Relaxed crystal structures

Mn7O12 (C2/m), relaxed in r2SCAN+U:
{"group": "I2/m", "cell": {"a": 5.156, "b": 8.553, "c": 10.53, "beta": 110.52}, "sites": [["Mn", "2a", 0, 0, 0], ["Mn", "4i", 0.4971, 0, 0.7316], ["Mn", "8j", 0.5022, 0.3341, 0.7603], ["O", "4i", 0.1961, 0, 0.8522], ["O", "8j", 0.7462, 0.161, 0.8452], ["O", "4i", 0.2062, 0, 0.3624], ["O", "8j", 0.2384, 0.3279, 0.8469]]}

Mn7O12 (Im-3), relaxed in r2SCAN+U:
{"group": "Im-3", "cell": {"a": 7.247}, "sites": [["Mn", "6b", 0, 0.5, 0.5], ["Mn", "8c", 0.25, 0.25, 0.25], ["O", "24g", 0, 0.1882, 0.3147]]}

Mn6WO12 (R-3), relaxed in r2SCAN+U:
{"group": "R-3", "cell": {"a": 10.582, "c": 6.39}, "sites": [["Mn", "9e", 0.5, 0, 0], ["Mn", "9d", 0.5, 0, 0.5], ["W", "3b", 0, 0, 0.5], ["O", "18f", 0.1514, 0.0061, 0.3297], ["O", "18f", 0.0531, 0.7656, 0.0829]]}

LaMn6O12 (R-3), relaxed in r2SCAN+U:
{"group": "R-3", "cell": {"a": 10.626, "c": 6.099}, "sites": [["La", "3a", 0, 0, 0], ["Mn", "9e", 0.5, 0, 0], ["Mn", "9d", 0.5, 0, 0.5], ["O", "18f", 0.1885, 0.0233, 0.3303], ["O", "18f", 0.0388, 0.7877, 0.0882]]}
